Relaxed structures: P3121 Se(10-10) on F-43m GaAs(110)

4 cells of Se(10-10) on 4 of GaAs(110), with [1-21-3] along [1-1-2]; the film is strained by +4.5% and −0.5% in the plane and −2.1% along its normal. The learned potential PET-MAD placed the film on the substrate, for up to three pairs of terminations. DFT then relaxed up to 6 Å on each side of the interface, with the rest of the substrate held and the rest of the film rigid, and the same atoms of each slab alone.

The interface (As48Ga48Se72), relaxed in r2SCAN+rVV10:
168
Lattice="3.9949 5.6497 0 -11.9848 5.6497 0 0 0 60.48" pbc="T T F"
As -0.008 1.229 7.925
As -7.998 6.878 7.925
As -4.003 6.878 7.925
As -0.008 6.878 7.925
Ga -2.005 2.421 8.595
Ga -9.995 8.071 8.595
Ga -6 8.071 8.595
Ga -2.005 8.071 8.595
Ga -0.001 0.015 10.079
Ga -7.991 5.665 10.079
Ga -3.996 5.665 10.079
Ga -0.001 5.665 10.079
As -5.995 4.246 10.179
As -2 4.246 10.179
As 1.995 4.246 10.179
As -5.995 9.896 10.179
As -0.001 1.387 12.145
As -7.991 7.037 12.145
As -3.996 7.037 12.145
As -0.001 7.037 12.145
Ga -1.998 2.811 12.176
Ga -9.988 8.46 12.176
Ga -5.992 8.46 12.176
Ga -1.998 8.46 12.176
Ga 0 0 14.158
As -5.992 4.237 14.158
As -1.998 4.237 14.158
As 1.998 4.237 14.158
Ga -7.99 5.65 14.158
Ga -3.995 5.65 14.158
Ga 0 5.65 14.158
As -5.992 9.887 14.158
As 0 1.412 16.155
Ga -5.992 2.825 16.155
Ga -1.998 2.825 16.155
Ga 1.998 2.825 16.155
As -7.99 7.062 16.155
As -3.995 7.062 16.155
As 0 7.062 16.155
Ga -5.992 8.475 16.155
Ga 0 0 18.153
As -5.992 4.237 18.153
As -1.998 4.237 18.153
As 1.998 4.237 18.153
Ga -7.99 5.65 18.153
Ga -3.995 5.65 18.153
Ga 0 5.65 18.153
As -5.992 9.887 18.153
As 0 1.412 20.151
Ga -5.992 2.825 20.151
Ga -1.998 2.825 20.151
Ga 1.998 2.825 20.151
As -7.99 7.062 20.151
As -3.995 7.062 20.151
As 0 7.062 20.151
Ga -5.992 8.475 20.151
Ga 0 0 22.148
As -5.992 4.237 22.148
As -1.998 4.237 22.148
As 1.998 4.237 22.148
Ga -7.99 5.65 22.148
Ga -3.995 5.65 22.148
Ga 0 5.65 22.148
As -5.992 9.887 22.148
As 0 1.412 24.145
Ga -5.992 2.825 24.145
Ga -1.998 2.825 24.145
Ga 1.998 2.825 24.145
As -7.99 7.062 24.145
As -3.995 7.062 24.145
As 0 7.062 24.145
Ga -5.992 8.475 24.145
As -5.987 4.223 26.121
As 1.984 4.222 26.143
Ga -7.956 5.641 26.087
Ga -0.009 5.645 26.133
As -2 4.229 26.151
Ga 3.989 5.644 26.192
Ga -4.005 5.657 26.161
As -5.971 9.907 26.173
As -7.943 7.102 28.008
Ga -6.009 2.852 28.141
As -0.002 7.111 28.091
Ga -10.013 8.39 28.097
Ga -1.983 2.881 28.206
As -3.998 7.053 28.208
Ga -5.955 8.521 28.209
As -0.044 1.347 28.276
Ga -4.033 5.247 29.874
Ga -0.137 5.488 29.877
Ga -7.74 5.634 29.915
As 1.989 4.252 30.026
As -5.858 10.117 30.22
As -6.029 3.98 30.267
As -2.013 4.037 30.349
Ga 0.039 0.109 30.511
Se -7.632 7.561 31.403
Se 0.918 2.899 31.692
Se -0.093 6.761 32.195
Se -5.388 9.094 32.413
Se 3.572 5.608 32.949
Se -4.694 5.924 32.851
Se -9.319 7.462 32.956
Se -2.01 1.6 33.278
Se -5.75 3.894 33.6
Se -1.13 5.104 33.565
Se -7.92 4.679 33.894
Se -2.954 6.319 34.428
Se 0.984 5.149 36.138
Se -4.041 3.721 36.174
Se -10.036 6.528 36.179
Se -5.07 7.957 36.182
Se -0.347 3.323 36.916
Se -6.346 6.103 36.977
Se -1.341 7.507 36.993
Se -7.346 10.356 36.955
Se -2.382 4.25 37.818
Se 2.612 5.662 37.818
Se -8.374 7.075 37.818
Se -3.38 8.487 37.818
Se 1.455 3.051 39.794
Se -4.538 5.876 39.794
Se 0.456 7.289 39.794
Se -5.536 10.113 39.794
Se 0.137 1.209 40.596
Se -5.855 4.033 40.596
Se -0.861 5.446 40.596
Se -6.854 8.271 40.596
Se -1.882 2.131 41.472
Se -7.875 4.956 41.472
Se -2.881 6.369 41.472
Se -8.873 9.193 41.472
Se -4.038 3.757 43.448
Se 0.955 5.17 43.448
Se -10.031 6.582 43.448
Se -5.037 7.995 43.448
Se -0.362 3.327 44.251
Se -6.355 6.152 44.251
Se -1.361 7.564 44.251
Se -7.353 10.389 44.251
Se -2.382 4.25 45.127
Se 2.612 5.662 45.127
Se -8.374 7.075 45.127
Se -3.38 8.487 45.127
Se 1.455 3.051 47.102
Se -4.538 5.876 47.102
Se 0.456 7.289 47.102
Se -5.536 10.113 47.102
Se 0.137 1.209 47.905
Se -5.855 4.033 47.905
Se -0.861 5.446 47.905
Se -6.854 8.271 47.905
Se -1.892 2.135 48.754
Se -7.885 4.96 48.754
Se -2.891 6.372 48.754
Se -8.883 9.197 48.754
Se -4.1 3.861 50.848
Se 0.894 5.273 50.848
Se -10.093 6.686 50.848
Se -5.099 8.098 50.848
Se -0.393 3.468 51.761
Se -6.386 6.293 51.761
Se -1.392 7.705 51.761
Se -7.384 10.53 51.761
Se -2.446 4.355 52.505
Se 2.548 5.768 52.505
Se -8.438 7.18 52.505
Se -3.444 8.592 52.505

The strained slab of P3121 Se(10-10) alone (Se72), relaxed in r2SCAN+rVV10:
72
Lattice="3.9949 5.6497 0 -11.9848 5.6497 0 0 0 33.6" pbc="T T F"
Se 1.521 2.797 6.798
Se -4.47 5.621 6.799
Se 0.523 7.034 6.799
Se -5.47 9.854 6.797
Se 0.2 1.001 7.612
Se -5.793 3.826 7.614
Se -0.799 5.239 7.615
Se -6.793 8.061 7.614
Se -1.856 1.947 8.455
Se -7.85 4.771 8.454
Se -2.855 6.186 8.456
Se -8.849 9.01 8.455
Se -4.043 3.682 10.502
Se 0.951 5.095 10.502
Se -10.035 6.507 10.502
Se -5.042 7.92 10.502
Se -0.352 3.257 11.323
Se -6.345 6.082 11.322
Se -1.351 7.495 11.323
Se -7.343 10.32 11.323
Se -2.393 4.212 12.173
Se 2.601 5.625 12.173
Se -8.386 7.037 12.173
Se -3.392 8.449 12.173
Se 1.443 3.014 14.148
Se -4.549 5.838 14.148
Se 0.445 7.251 14.148
Se -5.548 10.076 14.148
Se 0.126 1.171 14.951
Se -5.867 3.996 14.951
Se -0.873 5.408 14.951
Se -6.865 8.233 14.951
Se -1.894 2.094 15.827
Se -7.886 4.918 15.827
Se -2.892 6.331 15.827
Se -8.885 9.156 15.827
Se -4.05 3.72 17.802
Se 0.944 5.132 17.802
Se -10.042 6.545 17.802
Se -5.049 7.957 17.802
Se -0.374 3.289 18.605
Se -6.366 6.114 18.605
Se -1.372 7.527 18.605
Se -7.365 10.352 18.605
Se -2.393 4.212 19.481
Se 2.601 5.625 19.481
Se -8.386 7.037 19.481
Se -3.392 8.449 19.481
Se 1.443 3.014 21.457
Se -4.549 5.838 21.457
Se 0.445 7.251 21.457
Se -5.548 10.076 21.457
Se 0.126 1.171 22.259
Se -5.867 3.996 22.259
Se -0.873 5.408 22.259
Se -6.865 8.233 22.259
Se -1.903 2.097 23.109
Se -7.896 4.922 23.109
Se -2.902 6.335 23.109
Se -8.895 9.159 23.109
Se -4.112 3.823 25.202
Se 0.882 5.236 25.202
Se -10.104 6.648 25.202
Se -5.11 8.061 25.202
Se -0.405 3.43 26.115
Se -6.397 6.255 26.115
Se -1.403 7.668 26.115
Se -7.396 10.492 26.115
Se -2.457 4.317 26.859
Se 2.537 5.73 26.859
Se -8.45 7.142 26.859
Se -3.456 8.555 26.859
